Relaxed surfaces of HgZn3O4 (I-4m2)

Miller indices refer to the conventional cell with roughly a = 3.3 Å, c = 20.7 Å. A slab's termination, or an adsorbate's site, needn't be the most stable one. Unless it was free, the lattice is the bulk crystal's, which may come from another functional.

A (100) slab (7 Hg, 28 O and 21 Zn atoms), relaxed in r2SCAN+rVV10 with the first 24 atoms held:
56
Lattice="3.2361 0 0 0 21.163 0 0 0 23.8483" pbc="T T F"
Zn 1.618 2.253 10.306
O 0 3.324 10.306
Hg 0 5.291 10.306
O 0 7.258 10.306
Zn 1.618 10.581 10.306
O 0 11.706 10.306
Zn 1.618 18.91 10.306
O 0 20.038 10.306
Zn 0 0 11.924
O 1.618 1.124 11.924
Zn 0 8.329 11.924
O 1.618 9.457 11.924
Zn 0 12.834 11.924
O 1.618 13.905 11.924
Hg 1.618 15.872 11.924
O 1.618 17.839 11.924
Zn 1.618 2.253 13.542
O 0 3.324 13.542
Hg 0 5.291 13.542
O 0 7.258 13.542
Zn 1.618 10.581 13.542
O 0 11.706 13.542
Zn 1.618 18.91 13.542
O 0 20.038 13.542
O 0 3.306 6.834
Hg 0 5.359 6.957
O 0 7.272 6.996
O 0 11.614 7.126
O 0 20.044 7.068
Zn 1.618 10.736 7.34
Zn 1.618 19.166 7.296
Zn 1.618 2.54 7.39
Zn 0 8.259 8.609
Zn 0 12.822 8.646
O 1.618 13.908 8.618
Hg 1.618 15.864 8.644
O 1.618 1.135 8.674
O 1.618 9.392 8.732
O 1.618 17.841 8.67
Zn 0 21.16 8.666
O 1.618 9.392 15.116
O 1.618 1.135 15.174
Zn 0 8.259 15.239
Zn 0 12.822 15.203
O 1.618 13.908 15.23
Hg 1.618 15.864 15.204
O 1.618 17.841 15.178
Zn 0 21.16 15.182
Zn 1.618 2.54 16.459
Zn 1.618 10.736 16.509
Zn 1.618 19.166 16.552
O 0 11.614 16.722
O 0 20.044 16.78
Hg 0 5.359 16.891
O 0 7.272 16.852
O 0 3.306 17.014

A (116) slab (6 Hg, 24 O and 18 Zn atoms), relaxed in r2SCAN+rVV10:
48
Lattice="4.5765 0 0 0 12.6132 0 0 0 25.8795" pbc="T T F"
O 1.678 3.682 6.796
Zn 1.929 2.082 7.637
O 1.188 0.411 7.843
Hg 1.341 5.19 7.958
Zn 2.044 11.489 8.4
O 1.215 9.834 8.548
O 3.489 2.229 8.875
O 0.985 6.816 9.049
Zn 2.124 8.316 9.122
Zn 4.518 0.672 9.331
O 3.443 11.7 9.745
Hg 3.472 3.856 9.981
Zn 4.571 10.128 10.039
O 3.471 8.544 10.454
Zn 0.03 6.933 10.736
O 1.122 0.914 10.9
O 3.376 5.5 11.068
Zn 2.277 12.031 11.326
O 1.15 10.44 11.649
Hg 1.138 2.573 11.956
Zn 2.306 8.9 12.034
O 1.172 7.308 12.294
Zn 2.308 5.726 12.664
O 3.405 12.267 12.875
O 1.117 4.241 13.004
Zn 0.02 10.783 13.215
O 3.461 9.2 13.586
Zn 0.018 7.609 13.845
Hg 3.426 1.322 13.923
O 3.439 6.069 14.231
Zn 4.566 4.478 14.554
O 1.088 11.009 14.812
O 3.41 2.981 14.98
Zn 2.318 9.576 15.143
O 1.183 7.965 15.426
Zn 2.283 6.381 15.84
Hg 1.184 0.04 15.898
O 1.155 4.809 16.135
Zn 2.23 3.224 16.549
Zn 4.413 8.193 16.758
O 3.273 9.692 16.831
O 1.201 1.667 17.005
O 3.503 6.674 17.331
Zn 4.332 5.02 17.48
Hg 3.629 11.319 17.922
O 3.476 3.484 18.036
Zn 4.217 1.813 18.243
O 3.966 0.213 19.084

A (1 1 10) slab (7 Hg, 28 O and 21 Zn atoms), relaxed in r2SCAN+rVV10:
56
Lattice="4.5765 0 0 0 15.5843 0 0 0 23.6813" pbc="T T F"
O 3.281 12.993 6.873
O 3.472 0.625 7.098
O 3.678 7.304 7.165
O 3.445 3.893 7.313
Zn 4.305 14.581 7.262
Zn 4.303 2.265 7.427
Hg 0.094 11.637 7.4
Zn 4.153 5.584 7.576
Zn 2.256 0.495 8.63
O 1.186 14.385 8.563
O 1.151 2.098 8.749
Hg 3.587 8.478 8.709
O 1.498 10.992 8.683
Zn 2.374 12.795 8.699
Zn 2.196 3.768 8.815
O 1.126 5.379 8.806
O 3.495 0.373 10.207
O 3.641 12.725 10.199
Hg 1.199 6.684 10.289
O 3.58 9.668 10.305
Zn 0.285 11.085 10.291
Zn 0.105 14.403 10.259
Zn 0.005 2.029 10.387
O 3.41 3.574 10.375
Hg 3.438 4.897 11.841
O 1.213 7.956 11.803
Zn 2.428 9.452 11.814
Zn 2.528 12.689 11.841
O 1.341 14.259 11.76
Zn 2.428 0.342 11.867
O 1.213 1.838 11.878
O 1.341 11.12 11.921
O 3.41 6.221 13.306
Zn 0.005 7.766 13.295
O 3.58 0.126 13.377
Hg 1.199 3.11 13.393
Zn 0.105 10.976 13.422
Zn 0.285 14.294 13.391
O 3.495 9.422 13.474
O 3.641 12.654 13.482
O 1.126 4.415 14.875
Zn 2.196 6.026 14.866
O 1.151 7.697 14.932
Hg 3.587 1.316 14.973
Zn 2.374 12.584 14.982
O 1.498 14.387 14.998
Zn 2.256 9.299 15.052
O 1.186 10.994 15.118
Zn 4.153 4.211 16.105
Zn 4.303 7.53 16.254
Hg 0.094 13.742 16.281
O 3.445 5.902 16.368
Zn 4.305 10.798 16.419
O 3.678 2.49 16.516
O 3.472 9.169 16.583
O 3.281 12.386 16.808

A (100) slab (11 Hg, 44 O and 33 Zn atoms), relaxed in r2SCAN+rVV10 with the first 24 atoms held:
88
Lattice="3.2361 0 0 0 21.163 0 0 0 30.3205" pbc="T T F"
Zn 1.618 2.253 13.542
O 0 3.324 13.542
Hg 0 5.291 13.542
O 0 7.258 13.542
Zn 1.618 10.581 13.542
O 0 11.706 13.542
Zn 1.618 18.91 13.542
O 0 20.038 13.542
Zn 0 0 15.16
O 1.618 1.124 15.16
Zn 0 8.329 15.16
O 1.618 9.457 15.16
Zn 0 12.834 15.16
O 1.618 13.905 15.16
Hg 1.618 15.872 15.16
O 1.618 17.839 15.16
Zn 1.618 2.253 16.778
O 0 3.324 16.778
Hg 0 5.291 16.778
O 0 7.258 16.778
Zn 1.618 10.581 16.778
O 0 11.706 16.778
Zn 1.618 18.91 16.778
O 0 20.038 16.778
O 0 3.321 6.841
Hg 0 5.365 6.944
O 0 7.281 6.989
O 0 11.583 7.138
O 0 20.054 7.08
Zn 1.618 10.71 7.35
Zn 1.618 19.182 7.305
Zn 1.618 2.578 7.46
Zn 0 8.244 8.608
Zn 0 12.815 8.637
O 1.618 13.895 8.611
Hg 1.618 15.854 8.632
Zn 0 0.036 8.662
O 1.618 1.157 8.717
O 1.618 17.827 8.658
O 1.618 9.374 8.757
O 0 3.302 10.124
Hg 0 5.289 10.267
O 0 7.242 10.317
Zn 1.618 10.561 10.32
O 0 11.705 10.31
Zn 1.618 18.889 10.298
O 0 20.046 10.281
Zn 1.618 2.265 10.4
O 1.618 1.104 11.943
Zn 0 8.326 11.913
O 1.618 9.448 11.945
Zn 0 12.825 11.914
O 1.618 13.909 11.917
Hg 1.618 15.873 11.916
O 1.618 17.85 11.919
Zn 0 21.128 11.917
O 1.618 1.104 18.378
Zn 0 8.326 18.408
O 1.618 9.448 18.376
Zn 0 12.825 18.407
O 1.618 13.909 18.403
Hg 1.618 15.873 18.405
O 1.618 17.85 18.401
Zn 0 21.128 18.404
Zn 1.618 2.265 19.92
O 0 7.242 20.003
Zn 1.618 10.561 20
O 0 11.705 20.01
Zn 1.618 18.889 20.023
O 0 20.046 20.04
Hg 0 5.289 20.053
O 0 3.302 20.197
O 1.618 1.157 21.604
O 1.618 9.374 21.563
Zn 0 0.036 21.658
Zn 0 8.244 21.712
Zn 0 12.815 21.683
O 1.618 13.895 21.709
Hg 1.618 15.854 21.688
O 1.618 17.827 21.662
Zn 1.618 2.578 22.861
Zn 1.618 10.71 22.971
Zn 1.618 19.182 23.016
O 0 11.583 23.183
O 0 20.054 23.241
O 0 7.281 23.331
Hg 0 5.365 23.376
O 0 3.321 23.479
